Relaxed structures from a DFT study of Mo(OH) adsorbed on Mo(321)

They can include metastable forms and reference structures, such as a clean host or a free molecule. Learned potentials proposed many of the starting structures, and made any amorphous part.

A slab (HMo67O), relaxed in rev-vdW-DF2 with the first 30 atoms held:
69
Lattice="9.9571 0 0 -1.9914 11.1768 0 0 0 25" pbc="T T F"
Mo 0 0 6
Mo 7.966 1.863 6
Mo 5.974 3.726 6
Mo 3.983 5.588 6
Mo 1.991 7.451 6
Mo 0 9.314 6
Mo 2.987 0.532 6.841
Mo 0.996 2.395 6.841
Mo 8.961 4.258 6.841
Mo 6.97 6.121 6.841
Mo 4.978 7.983 6.841
Mo 2.987 9.846 6.841
Mo 5.974 1.065 7.683
Mo 3.983 2.927 7.683
Mo 1.991 4.79 7.683
Mo 0 6.653 7.683
Mo 7.966 8.516 7.683
Mo 5.974 10.379 7.683
Mo 8.961 1.597 8.525
Mo 6.97 3.46 8.525
Mo 4.978 5.322 8.525
Mo 2.987 7.185 8.525
Mo 0.996 9.048 8.525
Mo -0.996 10.911 8.525
Mo 3.983 0.266 9.366
Mo 1.991 2.129 9.366
Mo 0 3.992 9.366
Mo 7.966 5.854 9.366
Mo 5.974 7.717 9.366
Mo 3.983 9.58 9.366
Mo 6.971 0.79 10.175
Mo 4.986 2.659 10.226
Mo 3.008 4.522 10.219
Mo 1.014 6.382 10.219
Mo -0.974 8.239 10.219
Mo 6.988 10.101 10.211
Mo 0.042 1.309 11.056
Mo 7.993 3.173 11.056
Mo 6.016 5.035 11.066
Mo 4.022 6.896 11.072
Mo 2.028 8.759 11.074
Mo 0.036 10.621 11.067
Mo 4.988 0 11.866
Mo 3.031 1.847 11.902
Mo 1.041 3.704 11.911
Mo -0.959 5.559 11.918
Mo 7.006 7.432 11.914
Mo 5.005 9.3 11.916
Mo 7.96 0.535 12.694
Mo 5.983 2.39 12.763
Mo 3.994 4.267 12.784
Mo 2.012 6.11 12.769
Mo 0.019 7.969 12.771
Mo 8.007 9.827 12.822
Mo 0.982 1.074 13.539
Mo 8.935 2.922 13.549
Mo 6.943 4.812 13.493
Mo 4.943 6.677 13.494
Mo 2.974 8.554 13.493
Mo 1.016 10.381 13.487
Mo 3.989 1.541 14.232
Mo 1.961 3.445 14.232
Mo -0.022 5.281 14.229
Mo 7.92 7.173 14.244
Mo 6.016 9.026 14.289
Mo 3.925 10.945 14.306
Mo 8.846 0.421 14.894
O 5.32 10.291 15.919
H 5.094 9.964 16.81

A slab (HMo67O), relaxed in rev-vdW-DF2 with the first 30 atoms held:
69
Lattice="9.9571 0 0 -1.9914 11.1768 0 0 0 25" pbc="T T F"
Mo 0 0 6
Mo 7.966 1.863 6
Mo 5.974 3.726 6
Mo 3.983 5.588 6
Mo 1.991 7.451 6
Mo 0 9.314 6
Mo 2.987 0.532 6.841
Mo 0.996 2.395 6.841
Mo 8.961 4.258 6.841
Mo 6.97 6.121 6.841
Mo 4.978 7.983 6.841
Mo 2.987 9.846 6.841
Mo 5.974 1.065 7.683
Mo 3.983 2.927 7.683
Mo 1.991 4.79 7.683
Mo 0 6.653 7.683
Mo 7.966 8.516 7.683
Mo 5.974 10.379 7.683
Mo 8.961 1.597 8.525
Mo 6.97 3.46 8.525
Mo 4.978 5.322 8.525
Mo 2.987 7.185 8.525
Mo 0.996 9.048 8.525
Mo -0.996 10.911 8.525
Mo 3.983 0.266 9.366
Mo 1.991 2.129 9.366
Mo 0 3.992 9.366
Mo 7.966 5.854 9.366
Mo 5.974 7.717 9.366
Mo 3.983 9.58 9.366
Mo 6.973 0.789 10.17
Mo 4.988 2.654 10.225
Mo 3.009 4.521 10.218
Mo 1.018 6.38 10.223
Mo -0.97 8.234 10.212
Mo 6.99 10.102 10.206
Mo 0.044 1.299 11.059
Mo 7.998 3.169 11.058
Mo 6.018 5.036 11.063
Mo 4.023 6.897 11.073
Mo 2.036 8.758 11.082
Mo 0.041 10.622 11.077
Mo 3.015 1.849 11.899
Mo 1.037 3.689 11.915
Mo -0.957 5.553 11.913
Mo 7.017 7.424 11.906
Mo 5.004 9.305 11.91
Mo 3.012 11.167 11.889
Mo 7.957 0.533 12.686
Mo 5.969 2.403 12.74
Mo 3.996 4.287 12.788
Mo 2.009 6.104 12.772
Mo 0.034 7.966 12.774
Mo 8.041 9.803 12.787
Mo 8.94 2.927 13.531
Mo 6.949 4.8 13.495
Mo 4.949 6.648 13.486
Mo 2.993 8.557 13.507
Mo 1.021 10.382 13.499
Mo 0.949 1.028 13.553
Mo 3.918 1.596 14.21
Mo 1.96 3.425 14.239
Mo -0.024 5.274 14.23
Mo 7.953 7.145 14.239
Mo 6.036 9.064 14.236
Mo 3.994 11.002 14.327
Mo 8.719 0.263 14.969
O 6.97 0.829 15.973
H 6.781 1.785 16.049

A slab (HMo67O), relaxed in rev-vdW-DF2 with the first 30 atoms held:
69
Lattice="9.9571 0 0 -1.9914 11.1768 0 0 0 25" pbc="T T F"
Mo 0 0 6
Mo 7.966 1.863 6
Mo 5.974 3.726 6
Mo 3.983 5.588 6
Mo 1.991 7.451 6
Mo 0 9.314 6
Mo 2.987 0.532 6.841
Mo 0.996 2.395 6.841
Mo 8.961 4.258 6.841
Mo 6.97 6.121 6.841
Mo 4.978 7.983 6.841
Mo 2.987 9.846 6.841
Mo 5.974 1.065 7.683
Mo 3.983 2.927 7.683
Mo 1.991 4.79 7.683
Mo 0 6.653 7.683
Mo 7.966 8.516 7.683
Mo 5.974 10.379 7.683
Mo 8.961 1.597 8.525
Mo 6.97 3.46 8.525
Mo 4.978 5.322 8.525
Mo 2.987 7.185 8.525
Mo 0.996 9.048 8.525
Mo -0.996 10.911 8.525
Mo 3.983 0.266 9.366
Mo 1.991 2.129 9.366
Mo 0 3.992 9.366
Mo 7.966 5.854 9.366
Mo 5.974 7.717 9.366
Mo 3.983 9.58 9.366
Mo 6.986 0.788 10.225
Mo 5 2.647 10.211
Mo 2.987 4.517 10.169
Mo 1.004 6.381 10.224
Mo -0.976 8.25 10.217
Mo 6.99 10.108 10.223
Mo 4.011 6.899 11.05
Mo 0.038 1.304 11.073
Mo 8.006 3.168 11.071
Mo 6.012 5.034 11.051
Mo 2.04 8.762 11.062
Mo 0.037 10.626 11.077
Mo 3.015 1.86 11.898
Mo 1.026 3.712 11.888
Mo -0.956 5.572 11.895
Mo 7.015 7.425 11.913
Mo 5.019 9.285 11.907
Mo 3.019 11.163 11.934
Mo 3.973 4.267 12.682
Mo 7.981 0.506 12.784
Mo 6.008 2.363 12.807
Mo 1.989 6.116 12.756
Mo 0.013 8 12.778
Mo 7.98 9.834 12.779
Mo 0.949 10.39 13.45
Mo 1.008 1.099 13.509
Mo 8.97 2.925 13.487
Mo 6.933 4.765 13.529
Mo 4.944 6.666 13.541
Mo 2.966 8.544 13.496
Mo -0.045 5.304 14.206
Mo 7.945 7.139 14.228
Mo 5.932 9.015 14.242
Mo 2.003 3.436 14.259
Mo 3.963 10.816 14.308
Mo 4.057 1.746 14.373
Mo 4.851 4.178 14.916
O 5.007 0.608 15.901
H 4.481 0.078 16.526

A slab (HMo67O), relaxed in rev-vdW-DF2 with the first 30 atoms held:
69
Lattice="9.9571 0 0 -1.9914 11.1768 0 0 0 25" pbc="T T F"
Mo 0 0 6
Mo 7.966 1.863 6
Mo 5.974 3.726 6
Mo 3.983 5.588 6
Mo 1.991 7.451 6
Mo 0 9.314 6
Mo 2.987 0.532 6.841
Mo 0.996 2.395 6.841
Mo 8.961 4.258 6.841
Mo 6.97 6.121 6.841
Mo 4.978 7.983 6.841
Mo 2.987 9.846 6.841
Mo 5.974 1.065 7.683
Mo 3.983 2.927 7.683
Mo 1.991 4.79 7.683
Mo 0 6.653 7.683
Mo 7.966 8.516 7.683
Mo 5.974 10.379 7.683
Mo 8.961 1.597 8.525
Mo 6.97 3.46 8.525
Mo 4.978 5.322 8.525
Mo 2.987 7.185 8.525
Mo 0.996 9.048 8.525
Mo -0.996 10.911 8.525
Mo 3.983 0.266 9.366
Mo 1.991 2.129 9.366
Mo 0 3.992 9.366
Mo 7.966 5.854 9.366
Mo 5.974 7.717 9.366
Mo 3.983 9.58 9.366
Mo 6.99 0.787 10.219
Mo 5.005 2.645 10.211
Mo 3.006 4.517 10.208
Mo 0.999 6.378 10.169
Mo -0.983 8.243 10.227
Mo 6.99 10.108 10.218
Mo 0.037 1.304 11.071
Mo 8.006 3.167 11.072
Mo 6.013 5.033 11.07
Mo 4.015 6.908 11.069
Mo 2.031 8.754 11.072
Mo 0.045 10.626 11.067
Mo 3.03 1.838 11.91
Mo 1.038 3.707 11.898
Mo -0.969 5.573 11.89
Mo 7.013 7.426 11.897
Mo 5.025 9.275 11.921
Mo 3.03 11.137 11.92
Mo 1.985 6.126 12.689
Mo 0.003 7.993 12.747
Mo 7.99 0.517 12.771
Mo 6.003 2.379 12.772
Mo 4.047 4.208 12.784
Mo 7.976 9.866 12.792
Mo 0.96 1.08 13.486
Mo 8.959 2.959 13.504
Mo 6.976 4.787 13.497
Mo 4.949 6.619 13.532
Mo 0.959 10.41 13.484
Mo 2.919 8.564 13.661
Mo 3.95 1.583 14.234
Mo -0.003 5.324 14.236
Mo 7.948 7.156 14.213
Mo 5.975 9.016 14.231
Mo 3.979 10.884 14.23
Mo 2.035 3.497 14.262
Mo 2.89 5.965 14.932
O 2.385 7.818 15.673
H 1.433 7.988 15.826

A slab (HMo67O), relaxed in rev-vdW-DF2 with the first 30 atoms held:
69
Lattice="9.9571 0 0 -1.9914 11.1768 0 0 0 25" pbc="T T F"
Mo 0 0 6
Mo 7.966 1.863 6
Mo 5.974 3.726 6
Mo 3.983 5.588 6
Mo 1.991 7.451 6
Mo 0 9.314 6
Mo 2.987 0.532 6.841
Mo 0.996 2.395 6.841
Mo 8.961 4.258 6.841
Mo 6.97 6.121 6.841
Mo 4.978 7.983 6.841
Mo 2.987 9.846 6.841
Mo 5.974 1.065 7.683
Mo 3.983 2.927 7.683
Mo 1.991 4.79 7.683
Mo 0 6.653 7.683
Mo 7.966 8.516 7.683
Mo 5.974 10.379 7.683
Mo 8.961 1.597 8.525
Mo 6.97 3.46 8.525
Mo 4.978 5.322 8.525
Mo 2.987 7.185 8.525
Mo 0.996 9.048 8.525
Mo -0.996 10.911 8.525
Mo 3.983 0.266 9.366
Mo 1.991 2.129 9.366
Mo 0 3.992 9.366
Mo 7.966 5.854 9.366
Mo 5.974 7.717 9.366
Mo 3.983 9.58 9.366
Mo 6.984 0.788 10.188
Mo 4.987 2.654 10.225
Mo 3.007 4.521 10.219
Mo 1.018 6.377 10.222
Mo -0.972 8.237 10.216
Mo 6.993 10.098 10.206
Mo 0.037 1.302 11.065
Mo 7.999 3.177 11.058
Mo 6.017 5.037 11.064
Mo 4.025 6.898 11.077
Mo 2.037 8.754 11.074
Mo 0.038 10.62 11.076
Mo 3.024 1.843 11.901
Mo 1.041 3.691 11.914
Mo -0.954 5.553 11.913
Mo 7.017 7.422 11.915
Mo 5.024 9.296 11.906
Mo 3.003 11.161 11.894
Mo 7.936 0.549 12.681
Mo 5.967 2.409 12.751
Mo 3.997 4.284 12.785
Mo 2.013 6.112 12.776
Mo 0.031 7.962 12.775
Mo 8.014 9.821 12.8
Mo 0.948 1.029 13.549
Mo 8.928 2.906 13.535
Mo 6.951 4.807 13.488
Mo 4.946 6.664 13.49
Mo 2.985 8.541 13.503
Mo 1.004 10.377 13.49
Mo 3.951 1.586 14.207
Mo 1.962 3.438 14.229
Mo -0.022 5.269 14.225
Mo 7.955 7.15 14.237
Mo 4.024 10.931 14.225
Mo 6.03 9.091 14.266
Mo 8.862 0.297 15.036
O 8.955 0.812 16.862
H 8.982 1.694 17.269
